Relaxed surfaces of Hf2Mn3Al (R-3m)

Miller indices refer to the conventional cell with roughly a = 5.1 Å, c = 12.7 Å. A slab's termination, or an adsorbate's site, needn't be the most stable one. Unless it was free, the lattice is the bulk crystal's, which may come from another functional.

A (10-11) slab (6 Al, 12 Hf and 18 Mn atoms), relaxed in r2SCAN with the first 12 atoms held:
36
Lattice="5.1074 0 0 0.0762 9.0047 0 0 0 26.1292" pbc="T T F"
Hf 0.2 1.48 11.75
Hf 2.792 5.982 11.75
Mn 2.778 0.025 12.254
Mn 0.262 4.527 12.254
Hf 2.84 3.073 12.758
Hf 0.324 7.575 12.758
Mn 1.582 0.784 14.379
Mn 4.136 0.784 14.379
Al 0.324 3.035 14.379
Mn 1.62 5.286 14.379
Mn 4.174 5.286 14.379
Al 2.916 7.537 14.379
Hf 2.609 -0.001 7.643
Hf 0.094 4.502 7.643
Mn 2.677 3.003 7.891
Mn 0.162 7.506 7.891
Hf 0.123 1.555 8.569
Hf 2.715 6.057 8.569
Al 2.717 1.54 10.136
Mn 1.45 3.785 10.11
Mn 3.998 3.79 10.126
Al 0.202 6.042 10.136
Mn 1.482 8.292 10.126
Mn 4.042 8.288 10.11
Hf 2.905 3 15.982
Hf 0.389 7.502 15.982
Mn 0.387 1.542 16.499
Mn 2.979 6.044 16.499
Hf 2.971 0.084 17.042
Hf 0.456 4.586 17.042
Mn 4.332 2.342 18.532
Mn 1.816 6.844 18.532
Al 0.428 0.045 18.598
Mn 1.8 2.297 18.587
Al 3.02 4.547 18.598
Mn 4.391 6.799 18.587

A (11-20) slab (10 Al, 20 Hf and 30 Mn atoms, net moment 0.1 μB), relaxed in r2SCAN:
60
Lattice="9.0316 0 0 -3.0286 8.4804 0 0 0 27.7602" pbc="T T F"
Mn -1.96 6.207 7.606
Mn 2.242 6.494 7.589
Al 0.194 0.021 8.721
Al 3.25 4.234 8.739
Mn 4.734 6.349 8.823
Hf 6.213 0.509 8.905
Mn 1.674 2.145 8.859
Hf 6.187 3.698 8.87
Hf 0.159 4.834 8.875
Hf 0.128 7.965 8.868
Mn -0.592 2.13 9.974
Mn 4.035 2.12 10.011
Mn -2.018 6.386 10.117
Mn 2.462 6.375 10.065
Hf 1.786 0.603 11.319
Mn 6.28 2.139 11.326
Hf 1.76 3.714 11.341
Al -1.242 4.257 11.345
Hf 4.803 4.839 11.323
Mn 0.272 6.371 11.344
Hf 4.76 7.924 11.344
Al 4.779 0.022 11.353
Mn -0.427 2.136 12.564
Mn 4.081 2.167 12.598
Mn -1.939 6.398 12.633
Mn 2.576 6.385 12.61
Al 0.367 0.039 13.881
Hf 6.396 0.615 13.865
Mn 1.865 2.157 13.862
Hf 6.375 3.697 13.897
Al 3.368 4.279 13.881
Hf 0.361 4.862 13.864
Mn 4.871 6.401 13.899
Hf 0.34 7.943 13.896
Mn -0.356 2.16 15.128
Mn 4.16 2.173 15.151
Mn -1.869 6.422 15.198
Mn 2.655 6.391 15.163
Al 4.985 0.056 16.408
Hf 1.975 0.633 16.417
Mn 6.464 2.187 16.417
Hf 1.933 3.718 16.438
Al -1.053 4.301 16.416
Hf 4.976 4.844 16.421
Mn 0.456 6.419 16.435
Hf 4.95 7.955 16.443
Mn -0.278 2.172 17.645
Mn 4.275 2.184 17.696
Mn 2.702 6.437 17.748
Mn -1.702 6.428 17.789
Hf 6.608 0.592 18.893
Mn 2.003 2.207 18.938
Hf 6.577 3.723 18.886
Hf 0.549 4.86 18.89
Mn 5.062 6.412 18.901
Hf 0.521 8.05 18.857
Al 0.537 0.056 19.039
Al 3.485 4.324 19.022
Mn 4.492 2.063 20.174
Mn -0.335 2.35 20.155

A (01-12) slab (6 Al, 12 Hf and 18 Mn atoms), relaxed in r2SCAN with the first 12 atoms held:
36
Lattice="5.1074 0 0 -0.2481 10.3871 0 0 0 25.1118" pbc="T T F"
Mn 1.296 1.294 11.184
Mn 3.85 1.294 11.184
Mn 1.172 6.487 11.184
Mn 3.726 6.487 11.184
Hf 0 3.936 12.126
Hf -0.124 9.13 12.126
Al 2.592 2.588 13.027
Mn 2.53 5.184 13.027
Al 2.468 7.781 13.027
Mn 2.406 10.378 13.027
Hf 0.076 1.239 13.927
Hf -0.048 6.433 13.927
Mn 1.092 3.898 7.464
Mn 0.968 9.092 7.464
Mn 3.569 3.938 7.567
Mn 3.445 9.131 7.567
Hf 2.494 1.334 8.489
Hf 2.37 6.528 8.489
Mn -0.022 2.596 9.336
Mn -0.146 7.79 9.336
Al -0.1 5.179 9.406
Al -0.224 10.372 9.406
Hf 2.478 3.844 10.234
Hf 2.354 9.037 10.234
Mn 3.9 3.882 14.842
Mn 3.776 9.076 14.842
Mn 1.318 3.897 14.861
Mn 1.193 9.09 14.861
Hf 2.721 1.307 15.777
Hf 2.597 6.501 15.777
Al 0.157 0.029 16.747
Mn 0.105 2.605 16.735
Al 0.033 5.222 16.747
Mn -0.019 7.799 16.735
Hf 2.658 3.842 17.321
Hf 2.534 9.036 17.321

A (11-23) slab (10 Al, 20 Hf and 30 Mn atoms), relaxed in r2SCAN:
60
Lattice="9.0316 0 0 -3.212 9.8811 0 0 0 25.9514" pbc="T T F"
Mn 5.684 5.692 7.535
Mn 5.222 0.287 8.48
Hf 2.824 2.232 8.479
Hf 1.284 7.085 8.495
Al -1.702 7.565 8.486
Mn 0.568 0.17 8.646
Al -0.182 2.612 8.552
Mn 3.487 5.164 8.573
Mn -0.984 5.104 8.695
Hf 5.825 3.118 8.98
Hf 4.21 7.966 8.971
Mn -0.247 9.387 9.65
Mn 1.316 4.398 9.76
Hf 7.403 0.838 10.544
Hf 5.817 5.759 10.504
Mn 3.65 3.75 10.745
Mn -2.496 8.7 10.749
Mn 2.055 8.686 10.711
Al 4.429 1.292 10.815
Mn -0.89 3.742 10.798
Al 2.827 6.224 10.837
Hf 1.424 1.789 11.082
Hf -0.176 6.751 11.057
Mn 5.92 3.116 11.899
Mn 4.327 8.058 11.871
Hf 1.4 4.429 12.687
Hf -0.204 9.377 12.669
Al -0.001 0 12.976
Mn 3.713 2.458 12.982
Mn 8.218 2.463 12.988
Al -1.607 4.94 12.976
Mn -2.4 7.417 12.963
Mn 2.105 7.423 12.97
Hf 6.022 0.503 13.283
Hf 4.419 5.452 13.265
Mn 1.492 1.823 14.08
Mn -0.102 6.765 14.052
Hf 5.994 3.13 14.894
Hf 4.394 8.092 14.869
Al 2.991 3.657 15.114
Al 1.39 8.589 15.136
Mn 3.763 1.194 15.241
Mn 8.315 1.181 15.202
Mn 2.168 6.131 15.206
Mn 6.708 6.139 15.153
Hf 0.001 4.122 15.447
Hf -1.585 9.043 15.407
Mn 4.502 5.483 16.192
Mn 6.065 0.494 16.301
Hf 1.608 1.915 16.98
Hf -0.008 6.763 16.971
Mn 6.802 4.776 17.256
Mn 5.251 9.711 17.305
Mn 2.332 4.718 17.379
Al 6.001 7.269 17.399
Al 7.521 2.316 17.465
Hf 4.534 2.796 17.456
Hf 2.994 7.649 17.472
Mn 0.596 9.594 17.471
Mn 0.134 4.188 18.416

A (02-21) slab (12 Al, 24 Hf and 36 Mn atoms), relaxed in r2SCAN:
72
Lattice="5.1074 0 0 -0.172 17.2188 0 0 0 28.3357" pbc="T T F"
Al -0.079 17.146 7.589
Hf -0.009 4.782 8.491
Hf 2.424 13.332 8.482
Mn 3.849 1.939 8.594
Mn 2.562 6.438 8.564
Mn 1.235 10.51 8.593
Mn 3.714 10.469 8.645
Mn -0.129 14.878 8.61
Mn 1.236 1.956 8.66
Hf 2.403 16.4 8.87
Hf -0.007 7.789 8.962
Al 2.606 3.94 9.756
Al -0.051 12.502 9.779
Hf 0.12 0.026 10.579
Hf 2.6 8.628 10.606
Mn 2.675 1.558 10.817
Mn 1.32 5.88 10.821
Mn 3.878 5.886 10.834
Mn 0.05 10.14 10.821
Mn 1.257 14.475 10.808
Mn 3.786 14.471 10.811
Hf 0.097 3.109 11.101
Hf 2.559 11.708 11.125
Al 2.543 16.435 11.931
Al 0.083 7.821 11.973
Hf 2.714 3.972 12.777
Hf 0.072 12.579 12.777
Mn 4.013 1.18 13.049
Mn 2.6 14.089 13.046
Mn 1.466 1.184 13.054
Mn 0.141 5.477 13.06
Mn 1.371 9.786 13.073
Mn 3.931 9.785 13.07
Hf 2.667 6.988 13.346
Hf 0.024 15.603 13.323
Al 0.201 3.137 14.168
Al 2.668 11.746 14.168
Hf 0.206 7.89 15.013
Hf 2.67 16.505 14.989
Mn 0.261 0.797 15.275
Mn 1.496 5.094 15.286
Mn 4.042 5.09 15.282
Mn 2.737 9.403 15.29
Mn 1.406 13.707 15.265
Mn 3.966 13.706 15.263
Hf 2.794 2.301 15.559
Hf 0.157 10.913 15.558
Al 2.794 7.057 16.404
Al 0.146 15.671 16.362
Hf 0.304 3.165 17.234
Hf 2.778 11.784 17.21
Mn 1.631 0.388 17.501
Mn 4.189 0.394 17.514
Mn 2.834 4.715 17.519
Mn 1.551 9.021 17.524
Mn 4.079 9.017 17.528
Mn 0.179 13.353 17.515
Hf 2.736 14.864 17.73
Hf 0.282 6.247 17.756
Al 2.903 2.334 18.579
Al 0.28 10.99 18.557
Hf 0.236 15.703 19.373
Hf 2.934 7.092 19.466
Mn 1.659 4.335 19.741
Mn 4.273 4.318 19.676
Mn 0.358 8.614 19.726
Mn 1.624 13.023 19.69
Mn 4.102 12.983 19.742
Hf 0.411 1.492 19.844
Mn 2.775 17.055 19.772
Hf 2.912 10.161 19.854
Al 0.308 6.346 20.747

A (21-31) slab (14 Al, 28 Hf and 42 Mn atoms), relaxed in r2SCAN:
84
Lattice="10.39 0 0 2.6239 11.2807 0 0 0 26.6738" pbc="T T F"
Mn 6.615 1.347 7.047
Hf 6.766 6.336 7.429
Hf 1.628 6.365 7.44
Al 8.051 3.602 7.724
Mn 6.709 9.421 7.721
Al 2.857 3.601 7.794
Mn 5.432 3.629 7.827
Mn 10.646 3.666 7.832
Mn 11.897 9.43 7.764
Hf 4.013 0.958 8.473
Hf 9.273 0.973 8.464
Mn 4.169 5.69 8.595
Mn 9.352 5.697 8.556
Hf 4.094 10.451 8.843
Hf 9.298 10.438 8.867
Mn 1.532 2.064 9.441
Mn 6.752 2.066 9.461
Al 5.458 7.742 9.498
Al 10.656 7.73 9.501
Mn 2.845 7.755 9.456
Mn 8.033 7.752 9.459
Hf 1.526 5.046 10.092
Hf 6.721 5.024 10.084
Mn 6.759 9.813 10.274
Mn 11.943 9.812 10.281
Hf 4.223 3.257 10.479
Hf 9.395 3.255 10.476
Mn 2.861 0.541 11.11
Mn 8.06 0.547 11.12
Al 0.27 0.556 11.124
Al 5.464 0.563 11.124
Mn 4.193 6.191 11.112
Mn 9.384 6.177 11.097
Hf 4.165 9.138 11.743
Hf 9.358 9.128 11.759
Mn 1.605 2.605 11.943
Mn 6.802 2.61 11.958
Hf 6.861 7.365 12.142
Hf 12.061 7.368 12.143
Al 2.926 4.66 12.781
Mn 5.521 4.663 12.789
Al 8.121 4.66 12.781
Mn 10.72 4.657 12.773
Mn 6.836 10.303 12.781
Mn 12.029 10.297 12.781
Hf 4.181 1.953 13.418
Hf 9.38 1.955 13.42
Mn 4.246 6.715 13.619
Mn 9.439 6.71 13.604
Hf 1.687 0.182 13.818
Hf 6.883 0.192 13.803
Mn 1.658 3.129 14.45
Al 5.581 8.764 14.437
Mn 8.182 8.773 14.441
Al 10.778 8.757 14.438
Mn 6.857 3.143 14.465
Mn 2.991 8.78 14.452
Hf 1.628 6.064 15.082
Hf 6.846 6.065 15.086
Mn 6.922 10.789 15.28
Mn 12.107 10.787 15.288
Hf 4.325 4.273 15.471
Hf 9.52 4.295 15.478
Al 0.394 1.577 16.063
Mn 3.007 1.566 16.104
Al 5.586 1.589 16.061
Mn 8.209 1.569 16.103
Mn 4.321 7.257 16.121
Mn 9.49 7.254 16.101
Hf 4.381 10.149 16.718
Hf 9.568 10.162 16.693
Mn 1.681 3.631 16.964
Mn 6.888 3.624 17.007
Hf 6.969 8.346 17.097
Hf 12.228 8.362 17.089
Mn 5.597 5.657 17.732
Mn 10.81 5.691 17.733
Al 2.995 5.72 17.765
Al 8.192 5.718 17.838
Mn 6.97 11.17 17.797
Mn 12.156 11.179 17.841
Hf 4.218 2.951 18.121
Hf 9.477 2.982 18.133
Mn 9.627 7.974 18.515

A (10-14) slab (8 Al, 16 Hf and 24 Mn atoms), relaxed in r2SCAN with the first 24 atoms held:
48
Lattice="5.1074 0 0 0.4004 14.7379 0 0 0 24.1365" pbc="T T F"
Mn 1.544 1.865 10.145
Mn 4.098 1.865 10.145
Hf 2.964 6.491 10.097
Mn 1.744 9.234 10.145
Mn 4.298 9.234 10.145
Hf 3.164 13.86 10.097
Hf 0.324 4.608 10.192
Hf 0.524 11.977 10.192
Al 0.248 0.026 11.443
Mn 2.902 3.71 11.443
Al 0.448 7.395 11.443
Mn 3.102 11.079 11.443
Hf 0.372 2.813 12.694
Mn 1.706 5.556 12.741
Mn 4.26 5.556 12.741
Hf 0.572 10.182 12.694
Mn 1.906 12.925 12.741
Mn 4.46 12.925 12.741
Hf 2.84 0.93 12.789
Hf 3.04 8.299 12.789
Mn 0.31 0.032 14.04
Al 2.964 3.717 14.04
Mn 0.51 7.401 14.04
Al 3.164 11.086 14.04
Mn 1.522 5.542 7.577
Mn 4.098 5.56 7.587
Mn 1.722 12.911 7.577
Mn 4.299 12.929 7.587
Hf 2.727 0.895 7.7
Hf 0.268 2.774 7.718
Hf 2.927 8.264 7.7
Hf 0.468 10.143 7.718
Mn 0.206 0.113 8.721
Mn 0.407 7.482 8.721
Al 2.842 3.68 8.843
Al 3.043 11.049 8.843
Hf 3.1 6.51 15.247
Hf 3.3 13.879 15.247
Hf 0.476 4.637 15.279
Hf 0.677 12.006 15.279
Mn 1.672 1.849 15.365
Mn 4.245 1.878 15.377
Mn 1.873 9.218 15.365
Mn 4.445 9.247 15.377
Al 0.553 7.173 16.58
Al 0.753 14.542 16.58
Mn 3.006 3.962 16.672
Mn 3.206 11.331 16.672

A (20-25) slab (8 Al, 16 Hf and 24 Mn atoms, net moment 1.8 μB), relaxed in r2SCAN with the first 18 atoms held:
48
Lattice="5.1074 0 0 -2.3154 11.348 0 0 0 27.8156" pbc="T T F"
Mn 2.778 2.411 11.884
Mn -0.934 8.085 11.884
Mn 1.62 8.085 11.884
Hf 0.4 10.744 12.559
Al 0.324 5.998 12.728
Hf 0.248 1.251 12.897
Mn 1.582 3.91 13.571
Mn 4.136 3.91 13.571
Mn 2.978 9.584 13.571
Hf 2.916 6.57 14.245
Al 2.84 1.823 14.414
Hf 0.448 8.424 14.583
Mn 0.386 5.41 15.257
Mn -0.771 11.084 15.257
Mn 1.782 11.084 15.257
Hf 0.324 2.395 15.931
Al 3.04 8.996 16.1
Hf 2.964 4.25 16.269
Hf 2.637 0.517 7.695
Al 0.211 7.437 7.768
Hf 0.143 2.286 8.035
Mn 2.9 10.729 8.392
Mn 1.41 5.123 8.519
Mn 3.979 5.152 8.516
Hf 2.804 7.741 9.231
Al 2.729 2.994 9.313
Hf 0.302 9.598 9.619
Mn 1.375 0.945 10.177
Mn 3.934 0.891 10.219
Mn 0.284 6.619 10.19
Hf 0.209 3.547 10.84
Al 2.926 10.185 11.041
Hf 2.847 5.426 11.205
Mn -0.813 6.9 16.933
Mn 1.75 6.901 16.927
Mn 2.902 1.224 16.961
Hf 0.515 9.555 17.597
Al 0.443 4.827 17.741
Hf 0.386 0.099 18.013
Mn 1.735 2.793 18.607
Mn 4.266 2.766 18.592
Mn 3.084 8.35 18.679
Hf 3.068 5.433 19.207
Al 2.944 0.652 19.48
Hf 0.546 7.201 19.545
Mn -0.568 9.85 20.215
Mn 0.522 4.44 20.347
Mn 1.962 9.851 20.262
